Relaxed structures from a DFT study of the reaction O-HfCl3* + H2O + H2O → O-HfCl2(OH)* + HCl + H2O (co-reactant's ligand exchange; following O-H* + HfCl4 → O-HfCl3* + HCl; the grafted Hf is bonded to one O and one OH of the surface) on α-cristobalite SiO2(101) with 4.9 single silanols per nm²

They can include metastable forms and reference structures, such as a clean host or a free molecule. Learned potentials proposed many of the starting structures, and made any amorphous part.

A slab (Cl3H19HfO66Si32), relaxed in r2SCAN+rVV10 with the first 40 atoms held:
121
Lattice="12.8567 0 0 -2.0524 12.6918 0 0 0 25" pbc="T T F"
H 7.08 2.814 6
H 3.353 5.987 6
H -0.375 9.16 6
H 8.755 12.333 6
H 1.73 0.184 6.474
H 10.859 3.357 6.474
H 7.132 6.53 6.474
H 3.405 9.703 6.474
O 5.86 1.102 7.332
O 2.133 4.275 7.332
O 11.262 7.448 7.332
O 7.535 10.621 7.332
Si 6.589 2.542 7.355
Si 2.862 5.715 7.355
Si -0.866 8.888 7.355
Si 8.264 12.061 7.355
Si 2.254 0.295 7.843
O 9.267 0.518 7.774
Si 11.383 3.467 7.843
O 5.539 3.691 7.774
Si 7.656 6.64 7.843
O 1.812 6.864 7.774
Si 3.929 9.813 7.843
O 10.941 10.037 7.774
O 0 2.816 7.898
O 9.129 5.989 7.898
O 5.402 9.162 7.898
O 1.675 12.335 7.898
Si 5.232 0.017 8.345
O 2.383 1.84 8.29
Si 1.505 3.19 8.345
O 11.512 5.013 8.29
Si 10.634 6.363 8.345
O 7.785 8.186 8.29
Si 6.907 9.536 8.345
O 4.058 11.358 8.29
O 7.806 2.577 8.414
O 4.078 5.75 8.414
O 0.351 8.923 8.414
O 9.481 12.096 8.414
Si 1.646 8.064 8.847
Si 9.106 1.719 8.856
O 10.407 2.675 8.864
Si 5.377 4.89 8.852
O 6.678 5.849 8.864
O 2.954 9.015 8.866
Si 10.786 11.239 8.852
O -0.776 12.2 8.861
O 5.229 0.673 9.822
O 1.523 3.854 9.808
O 10.638 7.009 9.826
O 6.938 10.156 9.834
O 5.192 4.298 10.344
O 1.409 7.479 10.331
O 8.928 1.151 10.363
O 10.642 10.657 10.353
O 0.069 2.19 11.222
Si 0.85 3.609 11.246
O 1.76 11.697 11.247
Si 4.577 0.432 11.277
O 9.216 5.338 11.255
Si 9.994 6.758 11.28
O 5.502 8.515 11.305
Si 6.295 9.923 11.29
O -0.174 4.81 11.58
O 5.277 11.137 11.608
O 3.572 1.63 11.668
O 8.976 7.958 11.655
Si 9.419 1.354 11.897
Si 5.676 4.513 11.876
Si 1.924 7.674 11.851
Si -1.729 10.897 11.883
O 3.394 7.021 12.006
O 10.892 0.75 12.141
O 7.148 3.901 12.117
O 5.804 6.083 12.226
O 2.085 9.236 12.221
O -0.268 10.282 12.181
O -1.622 12.468 12.226
O 9.52 2.916 12.287
Si 4.918 7.419 12.345
O 5.774 0.431 12.371
Si 12.442 1.142 12.367
O 2.019 3.645 12.353
Si 8.686 4.295 12.386
O 11.162 6.791 12.396
O 7.462 9.961 12.41
Si 1.294 10.638 12.39
Si -0.382 5.915 12.748
Si 5.036 12.277 12.724
Si 3.326 2.794 12.779
O 4.624 3.759 12.841
O 0.898 6.902 12.833
Si 8.804 9.122 12.769
O 10.052 10.139 12.821
O 8.377 0.547 12.851
O -0.179 1.819 13.829
O 8.879 4.987 13.848
O 1.69 11.29 13.815
O 5.057 8.005 13.858
H 0.722 1.769 14.183
O 2.9 2.192 14.218
H 9.779 4.97 14.202
O -0.732 5.184 14.158
O 4.695 11.513 14.155
H -0.333 4.324 14.331
O 8.591 8.499 14.258
H 8.604 7.541 14.355
H 4.23 8.174 14.354
H 5.423 10.947 14.548
H 3.592 1.839 14.802
H 5.955 9.057 14.917
O 6.276 9.843 15.414
H 7.238 9.759 15.35
Hf 2.727 11.428 15.448
Cl 5.388 1.096 15.692
Cl 2.937 9.021 15.71
H 5.138 10.61 16.714
O 4.443 11.259 16.944
Cl 0.981 11.632 16.984
H 4.873 12.103 17.122

A slab (Cl3H19HfO66Si32), relaxed in r2SCAN+rVV10 with the first 40 atoms held:
121
Lattice="12.8567 0 0 -2.0524 12.6918 0 0 0 25" pbc="T T F"
H 7.08 2.814 6
H 3.353 5.987 6
H -0.375 9.16 6
H 8.755 12.333 6
H 1.73 0.184 6.474
H 10.859 3.357 6.474
H 7.132 6.53 6.474
H 3.405 9.703 6.474
O 5.86 1.102 7.332
O 2.133 4.275 7.332
O 11.262 7.448 7.332
O 7.535 10.621 7.332
Si 6.589 2.542 7.355
Si 2.862 5.715 7.355
Si -0.866 8.888 7.355
Si 8.264 12.061 7.355
Si 2.254 0.295 7.843
O 9.267 0.518 7.774
Si 11.383 3.467 7.843
O 5.539 3.691 7.774
Si 7.656 6.64 7.843
O 1.812 6.864 7.774
Si 3.929 9.813 7.843
O 10.941 10.037 7.774
O 0 2.816 7.898
O 9.129 5.989 7.898
O 5.402 9.162 7.898
O 1.675 12.335 7.898
Si 5.232 0.017 8.345
O 2.383 1.84 8.29
Si 1.505 3.19 8.345
O 11.512 5.013 8.29
Si 10.634 6.363 8.345
O 7.785 8.186 8.29
Si 6.907 9.536 8.345
O 4.058 11.358 8.29
O 7.806 2.577 8.414
O 4.078 5.75 8.414
O 0.351 8.923 8.414
O 9.481 12.096 8.414
Si 1.646 8.063 8.849
Si 9.106 1.72 8.856
O 10.407 2.676 8.864
Si 5.376 4.889 8.853
O 6.678 5.848 8.864
O 2.954 9.016 8.865
Si 10.786 11.239 8.852
O -0.775 12.2 8.861
O 5.226 0.666 9.826
O 1.521 3.863 9.802
O 10.638 7.007 9.826
O 6.941 10.155 9.835
O 5.19 4.292 10.343
O 1.412 7.481 10.334
O 8.93 1.155 10.365
O 10.64 10.662 10.354
O 0.073 2.194 11.212
Si 0.845 3.618 11.237
Si 4.572 0.43 11.282
O 9.203 5.342 11.25
Si 9.989 6.759 11.278
O 5.492 8.515 11.294
Si 6.292 9.919 11.287
O 1.744 11.702 11.262
O -0.185 4.813 11.571
O 8.974 7.964 11.648
O 5.279 11.135 11.608
O 3.577 1.635 11.674
Si 9.421 1.363 11.898
Si 5.671 4.51 11.875
Si 1.918 7.68 11.858
Si -1.739 10.904 11.887
O 3.388 7.03 12.021
O 10.895 0.765 12.148
O 7.141 3.899 12.123
O 5.801 6.083 12.211
O 2.071 9.244 12.223
O -0.283 10.284 12.195
O -1.627 12.475 12.229
O 9.516 2.925 12.289
O 2.018 3.662 12.338
Si 4.918 7.419 12.34
O 5.772 0.415 12.375
Si 12.446 1.155 12.366
Si 8.677 4.302 12.386
O 11.153 6.789 12.398
O 7.45 9.95 12.416
Si 1.278 10.642 12.405
Si -0.389 5.913 12.746
Si 5.044 12.277 12.722
O 8.379 0.551 12.849
Si 3.315 2.804 12.777
O 4.616 3.765 12.845
O 0.888 6.903 12.832
Si 8.8 9.12 12.767
O 10.037 10.15 12.821
O -0.166 1.845 13.82
O 8.873 5.002 13.845
O 1.665 11.299 13.833
O 5.078 8 13.852
H 0.743 1.816 14.158
O 2.859 2.207 14.209
H 9.771 4.977 14.203
O -0.734 5.172 14.151
O 4.725 11.498 14.16
H -0.357 4.298 14.304
H 8.603 7.527 14.34
H 4.247 8.172 14.35
O 8.6 8.486 14.255
H 5.467 10.932 14.533
H 3.543 1.816 14.782
H 5.973 9.035 14.868
H 7.255 9.729 15.342
O 6.291 9.815 15.384
Hf 2.794 11.422 15.41
Cl 5.345 1.098 15.59
Cl 2.856 8.956 15.558
H 5.216 10.536 16.605
O 4.496 11.131 16.912
Cl 1.257 11.533 17.18
H 4.174 10.783 17.751

A slab (Cl3H19HfO66Si32), relaxed in r2SCAN+rVV10 with the first 40 atoms held:
121
Lattice="12.8567 0 0 -2.0524 12.6918 0 0 0 25" pbc="T T F"
H 7.08 2.814 6
H 3.353 5.987 6
H -0.375 9.16 6
H 8.755 12.333 6
H 1.73 0.184 6.474
H 10.859 3.357 6.474
H 7.132 6.53 6.474
H 3.405 9.703 6.474
O 5.86 1.102 7.332
O 2.133 4.275 7.332
O 11.262 7.448 7.332
O 7.535 10.621 7.332
Si 6.589 2.542 7.355
Si 2.862 5.715 7.355
Si -0.866 8.888 7.355
Si 8.264 12.061 7.355
Si 2.254 0.295 7.843
O 9.267 0.518 7.774
Si 11.383 3.467 7.843
O 5.539 3.691 7.774
Si 7.656 6.64 7.843
O 1.812 6.864 7.774
Si 3.929 9.813 7.843
O 10.941 10.037 7.774
O 0 2.816 7.898
O 9.129 5.989 7.898
O 5.402 9.162 7.898
O 1.675 12.335 7.898
Si 5.232 0.017 8.345
O 2.383 1.84 8.29
Si 1.505 3.19 8.345
O 11.512 5.013 8.29
Si 10.634 6.363 8.345
O 7.785 8.186 8.29
Si 6.907 9.536 8.345
O 4.058 11.358 8.29
O 7.806 2.577 8.414
O 4.078 5.75 8.414
O 0.351 8.923 8.414
O 9.481 12.096 8.414
Si 1.647 8.064 8.847
Si 9.106 1.719 8.857
O 10.407 2.675 8.864
Si 5.377 4.89 8.852
O 6.678 5.849 8.864
O 2.954 9.016 8.866
Si 10.785 11.239 8.851
O -0.776 12.2 8.861
O 5.228 0.673 9.822
O 1.52 3.854 9.808
O 10.638 7.01 9.825
O 6.94 10.155 9.834
O 5.193 4.299 10.345
O 1.411 7.481 10.332
O 8.929 1.15 10.364
O 10.641 10.654 10.351
O 0.069 2.192 11.228
Si 0.849 3.611 11.248
Si 4.576 0.433 11.278
O 9.217 5.338 11.254
Si 9.993 6.76 11.278
O 5.5 8.518 11.307
Si 6.296 9.924 11.29
O 1.758 11.699 11.252
O -0.174 4.813 11.585
O 5.28 11.14 11.603
O 3.573 1.632 11.668
O 8.973 7.959 11.652
Si 9.421 1.355 11.897
Si 5.678 4.514 11.876
Si 1.926 7.677 11.852
Si -1.729 10.894 11.88
O 3.394 7.022 12.008
O 10.894 0.749 12.143
O 7.149 3.902 12.119
O 5.805 6.085 12.225
O 2.088 9.239 12.223
O -0.268 10.278 12.176
O -1.621 12.466 12.221
O 9.522 2.917 12.286
Si 4.918 7.42 12.346
O 5.775 0.431 12.37
Si 12.444 1.14 12.37
O 2.021 3.648 12.353
Si 8.687 4.296 12.386
O 11.162 6.796 12.394
O 7.461 9.96 12.411
Si 1.293 10.639 12.394
Si -0.383 5.922 12.749
Si 5.038 12.278 12.721
Si 3.327 2.797 12.78
O 4.625 3.761 12.842
O 0.898 6.906 12.834
Si 8.804 9.12 12.768
O 10.053 10.137 12.819
O 8.378 0.548 12.851
O -0.177 1.808 13.834
O 8.882 4.989 13.848
O 1.684 11.289 13.821
O 5.059 8.004 13.86
H 0.727 1.767 14.182
O 2.9 2.194 14.218
H 9.782 4.97 14.201
O -0.739 5.199 14.162
O 4.698 11.509 14.15
H 8.608 7.536 14.35
O 8.596 8.494 14.256
H -0.316 4.356 14.359
H 4.233 8.176 14.356
H 5.426 10.944 14.542
H 3.593 1.84 14.802
H 5.961 9.054 14.918
O 6.281 9.841 15.414
H 7.243 9.756 15.355
Hf 2.732 11.431 15.45
Cl 5.395 1.101 15.677
Cl 2.938 9.023 15.708
H 5.153 10.615 16.698
O 4.456 11.26 16.934
Cl 1.014 11.645 17.016
H 4.886 12.105 17.114

A slab (Cl3H19HfO66Si32), relaxed in r2SCAN+rVV10 with the first 40 atoms held:
121
Lattice="12.8567 0 0 -2.0524 12.6918 0 0 0 25" pbc="T T F"
H 7.08 2.814 6
H 3.353 5.987 6
H -0.375 9.16 6
H 8.755 12.333 6
H 1.73 0.184 6.474
H 10.859 3.357 6.474
H 7.132 6.53 6.474
H 3.405 9.703 6.474
O 5.86 1.102 7.332
O 2.133 4.275 7.332
O 11.262 7.448 7.332
O 7.535 10.621 7.332
Si 6.589 2.542 7.355
Si 2.862 5.715 7.355
Si -0.866 8.888 7.355
Si 8.264 12.061 7.355
Si 2.254 0.294 7.843
O 9.266 0.518 7.774
Si 11.383 3.467 7.843
O 5.539 3.691 7.774
Si 7.656 6.64 7.843
O 1.812 6.864 7.774
Si 3.929 9.813 7.843
O 10.942 10.037 7.774
O 0 2.816 7.898
O 9.129 5.989 7.898
O 5.402 9.162 7.898
O 1.675 12.335 7.898
Si 5.232 0.017 8.345
O 2.383 1.84 8.29
Si 1.505 3.19 8.345
O 11.512 5.013 8.29
Si 10.634 6.363 8.345
O 7.785 8.186 8.29
Si 6.907 9.536 8.345
O 4.058 11.358 8.29
O 7.806 2.577 8.414
O 4.078 5.75 8.414
O 0.351 8.923 8.414
O 9.48 12.096 8.414
Si 9.108 1.721 8.843
Si 1.648 8.063 8.85
Si 10.774 11.237 8.848
O 10.408 2.677 8.864
Si 5.379 4.891 8.854
O 6.679 5.851 8.863
O 2.952 9.019 8.866
O -0.773 12.186 8.867
O 5.257 0.649 9.834
O 1.54 3.814 9.831
O 10.679 7.014 9.82
O 6.908 10.164 9.836
O 8.929 1.128 10.332
O 1.446 7.474 10.339
O 10.52 10.659 10.332
O 5.219 4.313 10.353
O 9.276 5.314 11.216
Si 4.651 0.387 11.307
O 0.193 2.103 11.293
Si 0.937 3.539 11.3
Si 10.045 6.735 11.271
O 5.558 8.486 11.334
Si 6.33 9.907 11.317
O 1.855 11.64 11.278
O 9.013 7.915 11.645
O 3.625 1.563 11.708
O -0.114 4.715 11.655
O 5.309 11.089 11.733
Si 9.503 1.341 11.829
Si -1.741 10.795 11.828
Si 5.748 4.491 11.876
Si 1.97 7.638 11.859
O -0.269 10.135 11.858
O 10.958 0.678 12.006
O 3.449 7.012 12.026
O 7.228 3.879 12.075
O 9.644 2.904 12.198
Si 8.773 4.256 12.341
O 5.851 6.054 12.28
O 2.105 9.196 12.275
Si 1.225 10.554 12.298
O -1.579 12.34 12.268
O 5.849 0.419 12.4
Si 12.494 1.027 12.375
O 2.121 3.595 12.396
O 11.216 6.74 12.387
Si 4.969 7.398 12.381
O 7.533 9.947 12.391
O 8.457 0.608 12.818
Si 3.427 2.737 12.817
O 4.731 3.697 12.842
Si -0.334 5.869 12.77
O 0.957 6.841 12.833
Si 8.824 9.057 12.778
O 10.135 10.002 12.84
Si 5.142 12.303 12.778
O 8.98 4.899 13.821
O 1.246 11.174 13.784
O -0.226 1.663 13.862
O 5.005 8.011 13.898
H 9.883 4.867 14.164
O -0.7 5.197 14.207
O 8.452 8.392 14.213
O 3.096 2.153 14.284
H 5.882 8.139 14.281
O 4.989 11.661 14.28
H 0.431 1.271 14.451
H -0.22 4.403 14.46
H 8.928 7.6 14.478
H 3.747 1.644 14.784
H 4.028 10.467 14.89
H 3.442 9.023 15.018
H 4.737 12.297 14.967
O 3.341 9.924 15.359
Hf 1.379 10.93 15.682
Cl 0.561 8.7 15.903
Cl 4.896 0.156 16.231
Cl -0.612 12.101 16.268
O 1.797 10.562 17.933
H 1.2 9.928 18.345
H 1.865 11.339 18.498

A slab (Cl2H16HfO65Si32), relaxed in r2SCAN+rVV10 with the first 40 atoms held:
116
Lattice="12.8567 0 0 -2.0524 12.6918 0 0 0 25" pbc="T T F"
H 7.08 2.814 6
H 3.353 5.987 6
H -0.375 9.16 6
H 8.755 12.333 6
H 1.73 0.184 6.474
H 10.859 3.357 6.474
H 7.132 6.53 6.474
H 3.405 9.703 6.474
O 5.86 1.102 7.332
O 2.133 4.275 7.332
O 11.262 7.448 7.332
O 7.535 10.621 7.332
Si 6.589 2.542 7.355
Si 2.862 5.715 7.355
Si -0.866 8.888 7.355
Si 8.264 12.061 7.355
Si 2.254 0.295 7.843
O 9.267 0.518 7.774
Si 11.383 3.467 7.843
O 5.539 3.691 7.774
Si 7.656 6.64 7.843
O 1.812 6.864 7.774
Si 3.929 9.813 7.843
O 10.941 10.037 7.774
O 0 2.816 7.898
O 9.129 5.989 7.898
O 5.402 9.162 7.898
O 1.675 12.335 7.898
Si 5.232 0.017 8.345
O 2.383 1.84 8.29
Si 1.505 3.19 8.345
O 11.512 5.013 8.29
Si 10.634 6.363 8.345
O 7.785 8.186 8.29
Si 6.907 9.536 8.345
O 4.058 11.358 8.29
O 7.806 2.577 8.414
O 4.078 5.75 8.414
O 0.351 8.923 8.414
O 9.481 12.096 8.414
Si 1.645 8.062 8.845
Si 9.106 1.72 8.854
O 10.408 2.674 8.865
Si 5.378 4.895 8.855
O 6.682 5.847 8.863
O 2.951 9.016 8.866
Si 10.783 11.238 8.852
O -0.774 12.196 8.862
O 5.232 0.664 9.825
O 1.534 3.831 9.821
O 10.65 7.006 9.823
O 6.942 10.163 9.833
O 1.407 7.448 10.317
O 10.615 10.661 10.349
O 8.92 1.148 10.359
O 5.191 4.348 10.364
O 0.087 2.157 11.231
O 5.512 8.479 11.241
Si 4.578 0.416 11.277
Si 0.867 3.576 11.262
O 9.237 5.327 11.253
Si 10.005 6.756 11.276
Si 6.312 9.885 11.288
O 1.767 11.679 11.259
O -0.16 4.774 11.597
O 8.98 7.95 11.631
O 5.279 11.086 11.639
O 3.577 1.613 11.669
Si 1.928 7.638 11.834
Si 9.422 1.351 11.887
Si 5.673 4.54 11.9
Si -1.752 10.869 11.882
O 3.4 6.995 11.993
O 10.891 0.739 12.122
O 7.147 3.925 12.118
O -0.285 10.241 12.124
O 2.081 9.204 12.185
O 9.512 2.909 12.288
O 5.776 6.095 12.338
Si 4.907 7.456 12.342
O -1.627 12.437 12.25
O 5.784 0.423 12.367
Si 12.441 1.114 12.372
O 2.025 3.6 12.387
Si 8.691 4.298 12.385
O 11.18 6.778 12.384
O 7.458 9.904 12.422
Si 1.271 10.589 12.359
Si 5.048 12.262 12.707
O 8.374 0.545 12.841
Si 3.347 2.765 12.799
O 4.639 3.74 12.847
Si -0.377 5.893 12.751
O 0.912 6.872 12.831
Si 8.808 9.074 12.795
O 10.043 10.113 12.826
O 5.03 8.281 13.738
O -0.204 1.799 13.834
O 1.627 11.178 13.817
O 8.862 4.977 13.853
H 0.665 1.69 14.242
O 3.012 2.144 14.249
H 9.763 5.033 14.201
O -0.733 5.177 14.166
O 4.674 11.56 14.175
H -0.353 4.309 14.34
H 8.408 7.485 14.314
O 8.695 8.401 14.255
H 5.117 10.719 14.372
H 4.592 7.995 14.544
H 3.746 1.759 14.769
H 5.943 1.342 15.308
O 5.133 0.838 15.405
Hf 2.627 11.63 15.398
Cl 3.771 9.796 16.404
Cl 0.868 11.793 16.925

A slab (Cl2H16HfO65Si32), relaxed in r2SCAN+rVV10 with the first 40 atoms held:
116
Lattice="12.8567 0 0 -2.0524 12.6918 0 0 0 25" pbc="T T F"
H 7.08 2.814 6
H 3.353 5.987 6
H -0.375 9.16 6
H 8.755 12.333 6
H 1.73 0.184 6.474
H 10.859 3.357 6.474
H 7.132 6.53 6.474
H 3.405 9.703 6.474
O 5.86 1.102 7.332
O 2.133 4.275 7.332
O 11.262 7.448 7.332
O 7.535 10.621 7.332
Si 6.589 2.542 7.355
Si 2.862 5.715 7.355
Si -0.866 8.888 7.355
Si 8.264 12.061 7.355
Si 2.254 0.295 7.843
O 9.267 0.518 7.774
Si 11.383 3.467 7.843
O 5.539 3.691 7.774
Si 7.656 6.64 7.843
O 1.812 6.864 7.774
Si 3.929 9.813 7.843
O 10.941 10.037 7.774
O 0 2.816 7.898
O 9.129 5.989 7.898
O 5.402 9.162 7.898
O 1.675 12.335 7.898
Si 5.232 0.017 8.345
O 2.383 1.84 8.29
Si 1.505 3.19 8.345
O 11.512 5.013 8.29
Si 10.634 6.363 8.345
O 7.785 8.186 8.29
Si 6.907 9.536 8.345
O 4.058 11.358 8.29
O 7.806 2.577 8.414
O 4.078 5.75 8.414
O 0.351 8.923 8.414
O 9.481 12.096 8.414
Si 1.645 8.062 8.845
Si 9.106 1.719 8.854
O 10.407 2.674 8.865
Si 5.378 4.895 8.855
O 6.681 5.847 8.863
O 2.951 9.016 8.866
Si 10.783 11.238 8.852
O -0.774 12.196 8.862
O 5.234 0.664 9.825
O 1.534 3.832 9.821
O 10.648 7.005 9.823
O 6.942 10.164 9.833
O 1.409 7.448 10.318
O 10.613 10.66 10.348
O 8.922 1.146 10.358
O 5.189 4.348 10.364
O 0.084 2.159 11.229
O 5.514 8.477 11.238
Si 4.579 0.415 11.276
Si 0.867 3.577 11.262
O 9.236 5.328 11.258
Si 10.004 6.757 11.278
Si 6.312 9.884 11.287
O 1.765 11.68 11.256
O -0.158 4.776 11.598
O 8.981 7.952 11.633
O 5.277 11.084 11.639
O 3.578 1.613 11.667
Si 1.928 7.639 11.834
Si 9.422 1.349 11.887
Si 5.673 4.539 11.899
Si -1.752 10.871 11.879
O 3.401 6.997 11.997
O 10.891 0.738 12.125
O 7.146 3.921 12.115
O -0.285 10.24 12.12
O 2.082 9.206 12.186
O -1.624 12.438 12.246
O 9.512 2.907 12.286
O 5.777 6.093 12.336
Si 4.909 7.456 12.34
O 5.783 0.419 12.368
Si 12.442 1.115 12.371
O 2.024 3.597 12.388
Si 8.69 4.295 12.386
O 11.18 6.779 12.385
O 7.456 9.903 12.422
Si 1.27 10.59 12.356
Si 5.047 12.26 12.708
O 8.373 0.543 12.84
Si 3.347 2.764 12.798
O 4.637 3.741 12.847
Si -0.377 5.895 12.752
O 0.912 6.875 12.832
Si 8.809 9.078 12.795
O 10.044 10.118 12.826
O 5.04 8.28 13.736
O -0.201 1.798 13.833
O 1.623 11.182 13.815
O 8.854 4.968 13.857
H 0.672 1.695 14.236
O 3.012 2.14 14.247
H 9.754 5.043 14.202
O -0.731 5.179 14.166
O 4.676 11.553 14.175
H -0.356 4.308 14.339
H 8.356 7.518 14.33
O 8.706 8.411 14.259
H 5.118 10.71 14.364
H 4.578 8.015 14.536
H 3.744 1.751 14.767
O 5.125 0.824 15.413
H 5.932 1.34 15.384
Hf 2.627 11.616 15.398
Cl 3.77 9.77 16.387
Cl 0.874 11.752 16.935

A slab (Cl2H16HfO65Si32), relaxed in r2SCAN+rVV10 with the first 40 atoms held:
116
Lattice="12.8567 0 0 -2.0524 12.6918 0 0 0 25" pbc="T T F"
H 7.08 2.814 6
H 3.353 5.987 6
H -0.375 9.16 6
H 8.755 12.333 6
H 1.73 0.184 6.474
H 10.859 3.357 6.474
H 7.132 6.53 6.474
H 3.405 9.703 6.474
O 5.86 1.102 7.332
O 2.133 4.275 7.332
O 11.262 7.448 7.332
O 7.535 10.621 7.332
Si 6.589 2.542 7.355
Si 2.862 5.715 7.355
Si -0.866 8.888 7.355
Si 8.264 12.061 7.355
Si 2.254 0.295 7.843
O 9.267 0.518 7.774
Si 11.383 3.467 7.843
O 5.539 3.691 7.774
Si 7.656 6.64 7.843
O 1.812 6.864 7.774
Si 3.929 9.813 7.843
O 10.941 10.037 7.774
O 0 2.816 7.898
O 9.129 5.989 7.898
O 5.402 9.162 7.898
O 1.675 12.335 7.898
Si 5.232 0.017 8.345
O 2.383 1.84 8.29
Si 1.505 3.19 8.345
O 11.512 5.013 8.29
Si 10.634 6.363 8.345
O 7.785 8.186 8.29
Si 6.907 9.536 8.345
O 4.058 11.358 8.29
O 7.806 2.577 8.414
O 4.078 5.75 8.414
O 0.351 8.923 8.414
O 9.481 12.096 8.414
Si 1.645 8.063 8.845
Si 9.105 1.718 8.858
O 10.407 2.672 8.864
Si 5.378 4.896 8.855
O 6.682 5.847 8.863
O 2.952 9.016 8.867
Si 10.783 11.238 8.853
O -0.775 12.197 8.861
O 5.226 0.655 9.831
O 1.53 3.833 9.82
O 10.648 7.001 9.825
O 6.964 10.167 9.827
O 1.402 7.459 10.321
O 8.912 1.151 10.363
O 5.185 4.361 10.369
O 10.619 10.66 10.35
O 0.067 2.157 11.219
O 5.504 8.48 11.202
Si 4.572 0.409 11.284
Si 0.85 3.574 11.254
O 9.237 5.314 11.258
Si 9.998 6.747 11.276
Si 6.309 9.885 11.267
O 1.735 11.686 11.266
O -0.173 4.775 11.588
O 8.971 7.941 11.628
O 5.273 11.088 11.59
O 3.586 1.62 11.677
Si 1.915 7.65 11.84
Si 9.395 1.34 11.901
Si 5.661 4.561 11.906
Si 11.09 10.872 11.888
O 3.391 7.014 11.999
O 10.872 0.742 12.133
O 7.131 3.945 12.129
O 2.061 9.214 12.207
O -0.302 10.248 12.158
O 9.478 2.897 12.314
O 5.764 6.117 12.345
Si 4.9 7.48 12.322
O -1.646 12.441 12.253
O 5.769 0.387 12.381
Si 12.422 1.119 12.366
O 2.004 3.59 12.382
Si 8.678 4.298 12.397
O 11.172 6.777 12.387
O 7.436 9.89 12.418
Si 1.255 10.604 12.382
Si -0.385 5.89 12.747
Si 5.037 12.224 12.704
O 8.36 0.509 12.843
Si 3.34 2.779 12.791
O 4.613 3.772 12.848
O 0.902 6.87 12.83
Si 8.79 9.067 12.79
O 10.019 10.115 12.822
O 5.028 8.345 13.699
O -0.211 1.816 13.824
O 1.626 11.205 13.832
O 8.86 4.998 13.855
H 5.017 10.486 14.139
O 4.672 11.398 14.111
H 0.673 1.731 14.204
O 2.988 2.163 14.247
H 9.76 5.033 14.206
O -0.73 5.161 14.159
O 8.677 8.388 14.248
H -0.391 4.269 14.295
H 8.431 7.459 14.296
H 4.583 8.084 14.512
H 3.725 1.908 14.824
Hf 2.704 11.543 15.402
Cl 5.615 1.08 15.655
Cl 3.657 9.557 16.318
O 1.331 11.739 16.674
H 0.793 11.833 17.455

A slab (Cl2H16HfO65Si32), relaxed in r2SCAN+rVV10 with the first 40 atoms held:
116
Lattice="12.8567 0 0 -2.0524 12.6918 0 0 0 25" pbc="T T F"
H 7.08 2.814 6
H 3.353 5.987 6
H -0.375 9.16 6
H 8.755 12.333 6
H 1.73 0.184 6.474
H 10.859 3.357 6.474
H 7.132 6.53 6.474
H 3.405 9.703 6.474
O 5.86 1.102 7.332
O 2.133 4.275 7.332
O 11.262 7.448 7.332
O 7.535 10.621 7.332
Si 6.589 2.542 7.355
Si 2.862 5.715 7.355
Si -0.866 8.888 7.355
Si 8.264 12.061 7.355
Si 2.254 0.294 7.843
O 9.266 0.518 7.774
Si 11.383 3.467 7.843
O 5.539 3.691 7.774
Si 7.656 6.64 7.843
O 1.812 6.864 7.774
Si 3.929 9.813 7.843
O 10.942 10.037 7.774
O 0 2.816 7.898
O 9.129 5.989 7.898
O 5.402 9.162 7.898
O 1.675 12.335 7.898
Si 5.232 0.017 8.345
O 2.383 1.84 8.29
Si 1.505 3.19 8.345
O 11.512 5.013 8.29
Si 10.634 6.363 8.345
O 7.785 8.186 8.29
Si 6.907 9.536 8.345
O 4.058 11.358 8.29
O 7.806 2.577 8.414
O 4.078 5.75 8.414
O 0.351 8.923 8.414
O 9.48 12.096 8.414
Si 1.649 8.063 8.847
Si 9.107 1.72 8.851
O 10.408 2.675 8.863
Si 5.377 4.892 8.851
O 6.679 5.848 8.864
O 2.95 9.022 8.865
Si 10.782 11.238 8.852
O -0.774 12.196 8.862
O 5.238 0.659 9.831
O 1.53 3.845 9.815
O 10.63 7.012 9.823
O 6.934 10.161 9.832
O 5.18 4.307 10.342
O 1.449 7.459 10.33
O 8.932 1.14 10.351
O 10.614 10.663 10.35
O 0.076 2.196 11.237
Si 4.568 0.444 11.28
Si 0.858 3.614 11.258
O 9.199 5.388 11.296
Si 9.985 6.803 11.288
O 5.45 8.547 11.295
Si 6.282 9.93 11.283
O 1.735 11.719 11.27
O -0.156 4.822 11.589
O 8.983 8.022 11.635
O 5.278 11.17 11.591
O 3.581 1.658 11.651
Si 9.439 1.385 11.872
Si 5.687 4.535 11.865
Si 1.948 7.667 11.854
Si -1.758 10.893 11.88
O 10.897 0.755 12.132
O 7.147 3.889 12.082
O 3.415 7.039 12.083
O -0.296 10.253 12.138
O 9.545 2.949 12.227
O 5.825 6.104 12.208
O 2.089 9.243 12.187
O -1.616 12.464 12.221
O 5.752 0.438 12.399
Si 12.447 1.138 12.37
O 2.021 3.637 12.378
Si 8.676 4.305 12.389
O 11.174 6.822 12.382
Si 4.95 7.446 12.387
O 7.427 9.967 12.419
Si 1.256 10.615 12.358
Si -0.383 5.938 12.747
Si 5.058 12.326 12.684
O 8.375 0.607 12.831
Si 3.35 2.811 12.779
O 4.634 3.788 12.839
O 0.903 6.922 12.834
Si 8.781 9.143 12.798
O 10.033 10.161 12.841
O -0.186 1.801 13.838
O 1.62 11.205 13.824
O 8.791 4.907 13.885
O 5.237 7.996 13.877
O 4.736 11.568 14.141
H 0.705 1.738 14.208
O 2.986 2.173 14.222
H 9.669 5.102 14.231
O -0.726 5.223 14.163
H -0.36 4.35 14.334
O 8.645 8.501 14.271
H 7.876 7.948 14.441
H 4.631 8.552 14.404
H 5.365 10.889 14.424
H 3.689 1.837 14.797
Hf 2.774 11.284 15.355
O 3.862 9.635 15.588
Cl 5.294 0.837 16.02
H 3.651 9.03 16.304
Cl 1.308 10.732 17.089
